Relaxed surfaces of LaAu3 (P63/mmc)

Miller indices refer to the conventional cell with roughly a = 6.7 Å, c = 4.7 Å. A slab's termination, or an adsorbate's site, needn't be the most stable one. Unless it was free, the lattice is the bulk crystal's, which may come from another functional.

A (10-10) slab (12 Au and 4 La atoms), relaxed in RPBE:
16
Lattice="4.815 0 0 0 6.7538 0 0 0 25.5577" pbc="T T F"
Au 3.611 1.587 7.986
Au 3.611 5.167 7.986
Au 1.204 0 8.426
La 1.204 3.377 9.024
La 3.611 0 10.695
Au 3.611 3.377 11.104
Au 1.204 1.774 11.874
Au 1.204 4.98 11.874
Au 3.611 1.774 13.683
Au 3.611 4.98 13.683
Au 1.204 3.377 14.454
La 1.204 0 14.863
La 3.611 3.377 16.533
Au 3.611 0 17.131
Au 1.204 1.587 17.572
Au 1.204 5.167 17.572

A (10-10) slab with H added as an adsorbate (24 Au, 1 H and 8 La atoms), relaxed in RPBE with the first 16 atoms held:
33
Lattice="4.815 6.7538 0 -4.815 6.7538 0 0 0 25.5577" pbc="T T F"
Au -1.204 5.167 6.736
Au 3.611 5.167 6.736
Au -1.204 8.341 6.736
Au 3.611 8.341 6.736
Au -3.611 6.754 7.176
Au 1.204 6.754 7.176
La 1.204 3.377 7.774
La 1.204 10.131 7.774
La -1.204 6.754 9.445
La 3.611 6.754 9.445
Au -1.204 3.377 9.854
Au -1.204 10.131 9.854
Au 1.204 1.774 10.624
Au 1.204 4.98 10.624
Au 1.204 8.528 10.624
Au 1.204 11.734 10.624
Au -1.197 1.794 12.43
Au -1.196 4.959 12.43
Au -1.21 8.549 12.43
Au -1.21 11.714 12.43
Au 1.204 3.377 13.228
Au 1.205 10.132 13.232
La -3.609 6.729 13.537
La 1.203 6.78 13.538
La -1.187 3.38 15.301
La -1.219 10.135 15.301
Au -1.202 6.758 15.842
Au 3.611 6.759 15.844
Au -3.61 5.217 16.276
Au 1.204 8.302 16.274
Au 1.205 5.25 16.395
Au -3.611 8.269 16.388
H 1.205 3.381 16.669

A (10-10) slab with H added as an adsorbate (24 Au, 1 H and 8 La atoms), relaxed in RPBE with the first 16 atoms held:
33
Lattice="4.815 6.7538 0 -4.815 6.7538 0 0 0 25.5577" pbc="T T F"
Au -1.204 5.167 6.736
Au 3.611 5.167 6.736
Au -1.204 8.341 6.736
Au 3.611 8.341 6.736
Au -3.611 6.754 7.176
Au 1.204 6.754 7.176
La 1.204 3.377 7.774
La 1.204 10.131 7.774
La -1.204 6.754 9.445
La 3.611 6.754 9.445
Au -1.204 3.377 9.854
Au -1.204 10.131 9.854
Au 1.204 1.774 10.624
Au 1.204 4.98 10.624
Au 1.204 8.528 10.624
Au 1.204 11.734 10.624
Au -1.22 1.806 12.418
Au -1.205 4.953 12.423
Au -1.188 8.56 12.418
Au -1.203 11.707 12.423
Au 1.204 3.385 13.25
Au 1.204 10.16 13.278
La 1.204 6.725 13.534
La -3.611 6.78 13.483
La -1.239 3.32 15.29
La -1.169 10.073 15.29
Au -1.273 6.638 15.692
Au 3.681 6.638 15.692
Au -3.611 8.316 16.218
Au 1.204 5.094 16.265
Au 1.204 7.973 16.535
Au 1.204 10.513 17.361
H -3.611 5.275 17.89

A (10-10) slab with CO added as an adsorbate (24 Au, 1 C, 8 La and 1 O atoms), relaxed in RPBE with the first 16 atoms held:
34
Lattice="4.815 6.7538 0 -4.815 6.7538 0 0 0 25.5577" pbc="T T F"
Au -1.204 5.167 6.736
Au 3.611 5.167 6.736
Au -1.204 8.341 6.736
Au 3.611 8.341 6.736
Au -3.611 6.754 7.176
Au 1.204 6.754 7.176
La 1.204 3.377 7.774
La 1.204 10.131 7.774
La -1.204 6.754 9.445
La 3.611 6.754 9.445
Au -1.204 3.377 9.854
Au -1.204 10.131 9.854
Au 1.204 1.774 10.624
Au 1.204 4.98 10.624
Au 1.204 8.528 10.624
Au 1.204 11.734 10.624
Au -1.204 1.776 12.421
Au -1.204 4.983 12.422
Au -1.203 8.538 12.433
Au -1.203 11.724 12.431
Au 1.197 3.378 13.201
Au 1.21 10.132 13.207
La -3.612 6.754 13.585
La 1.205 6.756 13.585
La -1.197 3.379 15.332
La -1.21 10.134 15.276
Au 3.611 6.742 15.875
Au -1.204 6.77 15.864
Au -3.62 5.188 16.316
Au 1.211 5.204 16.32
Au -3.603 8.308 16.318
Au 1.194 8.324 16.314
C -1.181 3.398 18.112
O -1.172 3.407 19.257

A (10-10) slab with CO added as an adsorbate (24 Au, 1 C, 8 La and 1 O atoms), relaxed in RPBE with the first 16 atoms held:
34
Lattice="4.815 6.7538 0 -4.815 6.7538 0 0 0 25.5577" pbc="T T F"
Au -1.204 5.167 6.736
Au 3.611 5.167 6.736
Au -1.204 8.341 6.736
Au 3.611 8.341 6.736
Au -3.611 6.754 7.176
Au 1.204 6.754 7.176
La 1.204 3.377 7.774
La 1.204 10.131 7.774
La -1.204 6.754 9.445
La 3.611 6.754 9.445
Au -1.204 3.377 9.854
Au -1.204 10.131 9.854
Au 1.204 1.774 10.624
Au 1.204 4.98 10.624
Au 1.204 8.528 10.624
Au 1.204 11.734 10.624
Au -1.212 1.79 12.422
Au -1.216 4.977 12.435
Au -1.194 8.539 12.425
Au -1.19 11.725 12.435
Au 1.205 3.378 13.166
Au 1.204 10.14 13.259
La -3.613 6.77 13.607
La 1.207 6.769 13.557
La -1.094 3.323 15.28
La -1.314 10.069 15.286
Au -1.215 6.72 15.855
Au 3.636 6.747 15.863
Au 1.216 5.29 16.267
Au 1.205 8.414 16.267
Au 1.201 11.752 16.25
Au -3.606 8.109 16.581
C -3.218 8.715 18.684
O -2.564 9.484 19.244
